Relaxed structures: CdSe/Zn0.4375Cd0.1875Mg0.375S0.1875Se0.5Te0.3125 on Zn0.125Cd0.875Se(001)

Each layer is strained to the substrate's lattice, and an alloy is one quasirandom cell.

Bulk Zn0.4375Cd0.1875Mg0.375S0.1875Se0.5Te0.3125, strained in its (001) plane (3 Cd, 6 Mg, 3 S, 8 Se, 5 Te and 7 Zn atoms), relaxed in r2SCAN+rVV10:
32
Lattice="8.5659 0 0 0 8.5659 0 0 0 11.5102" pbc="T T T"
Zn 4.313 4.318 0.604
Mg 4.055 8.508 0.607
Zn 8.544 4.25 0.675
Zn 0.195 0.041 0.76
Se 6.408 4.171 1.904
Te 6.455 0.095 1.989
Te 2.166 4.281 2.136
S 2.103 0.043 2.187
Cd 6.453 6.299 3.424
Zn 2.125 6.59 3.467
Zn 2.185 2.038 3.591
Mg 6.345 2.288 3.638
S 4.209 2.16 4.914
Se 0.049 2.213 4.961
Te 4.2 6.416 5.045
Te 0.09 6.36 5.106
Mg 4.372 0.225 6.409
Mg 8.454 0.168 6.505
Zn 0.037 4.14 6.526
Mg 4.229 4.06 6.502
Se 2.077 4.109 7.932
Se 6.482 4.184 7.863
Te 2.163 0.105 8.03
Se 6.386 0.094 7.981
Cd 2.183 6.264 9.446
Cd 6.416 6.394 9.409
Zn 2.135 2.25 9.514
Mg 6.457 2.167 9.488
Se 4.218 2.219 10.805
Se 0.099 2.139 10.874
S 4.296 6.335 10.895
Se 0.023 6.43 10.978

A superlattice of the two layers (28 Cd, 8 Mg, 5 S, 34 Se, 9 Te and 12 Zn atoms), relaxed in r2SCAN:
96
Lattice="8.5659 0 0 0 8.5659 0 0 0 35.866" pbc="T T T"
Cd 4.188 4.128 0.705
Cd 8.564 0.139 0.805
Cd 4.258 0.176 0.754
Cd 0.064 4.156 0.779
Se 6.391 4.236 2.222
Se 6.397 0.067 2.312
Se 2.145 0.066 2.352
Se 2.151 4.231 2.379
Cd 2.146 6.443 3.839
Cd 6.404 6.407 3.77
Cd 6.414 2.181 3.899
Cd 2.14 2.136 3.979
Se 4.296 6.424 5.386
Se 8.54 6.425 5.362
Se 4.3 2.149 5.479
Se 8.537 2.151 5.468
Cd 4.285 4.316 6.988
Cd 8.561 4.321 6.976
Cd 4.288 8.54 6.98
Cd 8.558 8.538 6.967
Se 2.138 4.294 8.531
Se 6.426 4.294 8.535
Se 2.138 8.556 8.524
Se 6.426 8.556 8.529
Cd 2.151 2.142 10.079
Cd 6.425 2.138 10.072
Cd 2.149 6.424 10.098
Cd 6.426 6.428 10.089
Se 0 2.134 11.626
Se 4.294 2.141 11.643
Se 4.295 6.419 11.645
Se 8.564 6.425 11.635
Cd 4.337 4.283 13.207
Cd 8.533 4.278 13.175
Cd 0.004 8.563 13.188
Cd 4.296 8.56 13.198
Se 2.139 4.296 14.677
Se 2.147 8.54 14.736
Se 6.451 4.287 14.809
Se 6.438 8.547 14.755
Cd 2.141 2.168 16.212
Cd 6.46 2.103 16.331
Cd 2.124 6.383 16.281
Cd 6.474 6.448 16.37
Se 0.071 2.107 17.849
Se 4.25 2.162 17.793
Se 4.262 6.373 17.849
Se 0.058 6.45 17.941
Zn 4.311 4.247 19.103
Zn 8.547 4.242 19.129
Mg 4.063 0.006 19.205
Zn 0.189 0.038 19.264
Se 6.42 4.158 20.393
Te 6.476 0.093 20.54
Te 2.153 4.255 20.626
S 2.082 0.05 20.718
Cd 6.44 6.275 21.933
Zn 2.107 6.572 21.959
Zn 2.174 2.04 22.118
Mg 6.37 2.3 22.16
S 4.22 2.153 23.422
Se 0.05 2.206 23.495
Te 4.183 6.402 23.54
Te 0.082 6.348 23.609
Mg 4.379 0.207 24.907
Mg 8.461 0.149 25.013
Zn 0.038 4.14 25.041
Mg 4.233 4.055 24.999
Se 2.085 4.118 26.43
Se 6.475 4.185 26.36
Te 2.171 0.098 26.533
Se 6.389 0.086 26.476
Cd 6.407 6.389 27.914
Mg 6.461 2.165 27.968
Zn 2.135 2.254 28.002
Cd 2.174 6.261 27.964
Se 4.226 2.233 29.286
Se 0.092 2.161 29.359
S 4.294 6.334 29.404
Se 0.008 6.427 29.49
Zn 4.324 4.316 30.628
Mg 4.057 8.524 30.582
Zn 0.185 0.062 30.75
Zn 8.529 4.249 30.714
Te 6.439 0.134 31.969
Se 6.401 4.161 31.975
S 2.113 0.059 32.145
Te 2.168 4.278 32.15
Cd 6.44 6.351 33.41
Zn 2.129 6.616 33.415
Zn 2.197 2.026 33.604
Mg 6.323 2.251 33.71
Se 0.067 2.135 34.936
S 4.171 2.127 34.955
Te 4.182 6.459 35.028
Te 0.102 6.446 35.052
